Relaxed crystal structures

LaPdSb (P63/mmc), no spin, relaxed in r2SCAN:
{"group": "P6_3/mmc", "cell": {"a": 4.627, "c": 8.274}, "sites": [["La", "2a", 0, 0, 0], ["Pd", "2c", "1/3", "2/3", 0.25], ["Sb", "2d", "1/3", "2/3", 0.75]]}

BaPdSb (Pnma), no spin, relaxed in r2SCAN:
{"group": "Pnma", "cell": {"a": 8.328, "b": 4.948, "c": 7.906}, "sites": [["Pd", "4c", 0.1738, 0.25, 0.0842], ["Ba", "4c", -0.0161, 0.25, 0.6849], ["Sb", "4c", 0.3213, 0.25, 0.4063]]}

BaPtSb (Pnma), relaxed in r2SCAN:
{"group": "Pnma", "cell": {"a": 8.279, "b": 4.884, "c": 7.846}, "sites": [["Pt", "4c", 0.1793, 0.25, 0.0933], ["Ba", "4c", -0.0167, 0.25, 0.6781], ["Sb", "4c", 0.3296, 0.25, 0.4109]]}

ZrPtSb (Pnma), relaxed in r2SCAN:
{"group": "Pnma", "cell": {"a": 6.909, "b": 4.031, "c": 8.678}, "sites": [["Pt", "4c", 0.2086, 0.25, 0.1086], ["Zr", "4c", -0.0019, 0.25, 0.6632], ["Sb", "4c", 0.3162, 0.25, 0.4033]]}
